Relaxed structures from a DFT study of S at the Σ5 (310)[001] symmetric tilt grain boundary in fcc Cu

They can include metastable forms and reference structures, such as a clean host or a free molecule. Learned potentials proposed many of the starting structures, and made any amorphous part.

A bicrystal and its third vector (Cu159S), relaxed in r2SCAN:
160
Lattice="7.1513 5.6536 -0.0011 -7.1513 5.6536 -0.0011 -0.0001 -0.0045 23.1836" pbc="T T T"
Cu 0.893 0.91 -0.001
Cu -4.469 4.728 -0.001
Cu 2.686 4.729 -0.002
Cu -2.677 6.564 0
Cu 0.894 6.564 0
Cu 4.475 6.564 -0.001
Cu -2.676 3.142 1.144
Cu 0.893 3.142 1.143
Cu -2.68 8.8 1.144
Cu 0.896 8.8 1.144
Cu -0.891 1.41 1.564
Cu -4.467 7.069 1.55
Cu -0.892 7.073 1.557
Cu 2.684 7.069 1.551
Cu -6.256 5.37 2.093
Cu -2.68 5.367 2.092
Cu 0.896 5.368 2.091
Cu 4.473 5.37 2.093
Cu -4.466 3.708 2.692
Cu -0.892 3.707 2.696
Cu 2.683 3.708 2.691
Cu -0.892 9.366 2.691
Cu 0.899 1.965 3.278
Cu -2.68 7.622 3.277
Cu 0.898 7.622 3.277
Cu 4.47 7.619 3.278
Cu -4.467 5.942 3.809
Cu -0.892 5.943 3.814
Cu 2.684 5.942 3.81
Cu 6.26 5.942 3.823
Cu -2.68 4.247 4.375
Cu 0.897 4.247 4.374
Cu 4.47 4.251 4.371
Cu 0.898 9.905 4.369
Cu -0.892 8.209 4.942
Cu -0.892 2.546 4.951
Cu 2.687 2.55 4.952
Cu 2.682 8.204 4.952
Cu 0.905 0.851 5.521
Cu -2.684 6.498 5.511
Cu 0.9 6.498 5.511
Cu 4.463 6.505 5.521
Cu -4.468 4.811 6.068
Cu -0.892 4.801 6.067
Cu 2.685 4.812 6.067
Cu -0.892 10.471 6.071
Cu -2.687 3.113 6.636
Cu 0.904 3.113 6.635
Cu -2.676 8.765 6.63
Cu 0.893 8.765 6.629
Cu -0.891 1.426 7.205
Cu -4.453 7.067 7.224
Cu -0.892 7.051 7.17
Cu 2.67 7.067 7.225
Cu -6.252 5.378 7.773
Cu -2.68 5.369 7.777
Cu 0.897 5.369 7.776
Cu 4.469 5.378 7.773
Cu -4.48 3.698 8.319
Cu -0.891 3.699 8.319
Cu 2.697 3.699 8.318
Cu -0.891 9.374 8.294
Cu 0.901 1.966 8.887
Cu -2.685 7.608 8.896
Cu 0.902 7.609 8.896
Cu 4.468 7.62 8.886
Cu -4.473 5.942 9.514
Cu -0.891 5.92 9.498
Cu 2.69 5.942 9.515
Cu 6.26 5.982 9.465
Cu -2.682 4.251 10.047
Cu 0.899 4.251 10.046
Cu 4.49 4.27 10.049
Cu 0.878 9.924 10.048
S -0.892 8.101 10.363
Cu -0.891 2.516 10.453
Cu 2.661 2.515 10.455
Cu 2.707 8.169 10.455
Cu 0.94 0.952 11.589
Cu -4.493 4.712 11.603
Cu -0.892 4.707 11.613
Cu 2.709 4.712 11.602
Cu 4.427 6.605 11.589
Cu -0.892 10.559 11.622
Cu -2.772 6.475 11.739
Cu 0.989 6.475 11.74
Cu -0.892 8.188 12.601
Cu -0.892 2.474 12.748
Cu 2.697 2.507 12.752
Cu 2.671 8.161 12.752
Cu -2.683 4.218 13.158
Cu 0.899 4.218 13.157
Cu 4.484 4.253 13.161
Cu 0.884 9.907 13.16
Cu -4.466 5.933 13.698
Cu -0.892 5.947 13.68
Cu 2.683 5.933 13.699
Cu 6.26 5.936 13.757
Cu 0.901 1.943 14.301
Cu -2.649 7.599 14.265
Cu 0.866 7.599 14.265
Cu 4.467 7.597 14.301
Cu -0.892 9.311 14.838
Cu -4.475 3.685 14.881
Cu -0.892 3.683 14.875
Cu 2.692 3.685 14.88
Cu -6.25 5.361 15.424
Cu -2.674 5.36 15.413
Cu 0.892 5.36 15.412
Cu 4.467 5.361 15.424
Cu -0.892 1.408 15.992
Cu -0.891 7.046 15.98
Cu -4.454 7.057 15.966
Cu 2.671 7.057 15.967
Cu -2.673 8.749 16.544
Cu 0.89 8.749 16.544
Cu -2.685 3.102 16.553
Cu 0.902 3.102 16.552
Cu -4.468 4.802 17.12
Cu -0.891 4.796 17.118
Cu 2.685 4.802 17.119
Cu -0.891 10.448 17.101
Cu 0.9 0.838 17.669
Cu -2.679 6.488 17.668
Cu 0.897 6.488 17.668
Cu 4.468 6.492 17.67
Cu -0.891 2.539 18.236
Cu 2.688 2.538 18.23
Cu -0.891 8.191 18.231
Cu 2.68 8.192 18.23
Cu -2.681 4.237 18.814
Cu 0.898 4.237 18.813
Cu 4.475 4.237 18.809
Cu 0.894 9.89 18.808
Cu -4.467 5.932 19.372
Cu -0.891 5.929 19.371
Cu 2.684 5.932 19.373
Cu 6.26 5.929 19.363
Cu 0.898 1.955 19.906
Cu -2.678 7.608 19.906
Cu 0.895 7.608 19.906
Cu 4.47 7.608 19.906
Cu -4.471 3.696 20.49
Cu -0.891 3.697 20.496
Cu 2.688 3.696 20.489
Cu -0.891 9.351 20.488
Cu -6.256 5.359 21.09
Cu -2.682 5.357 21.094
Cu 0.899 5.357 21.093
Cu 4.473 5.359 21.09
Cu -0.891 1.404 21.623
Cu -4.466 7.059 21.63
Cu -0.891 7.059 21.628
Cu 2.683 7.059 21.631
Cu -2.682 3.133 22.04
Cu 0.9 3.133 22.039
Cu -2.678 8.787 22.039
Cu 0.895 8.787 22.039
Cu -0.891 4.718 23.178
Cu -0.891 10.376 23.176
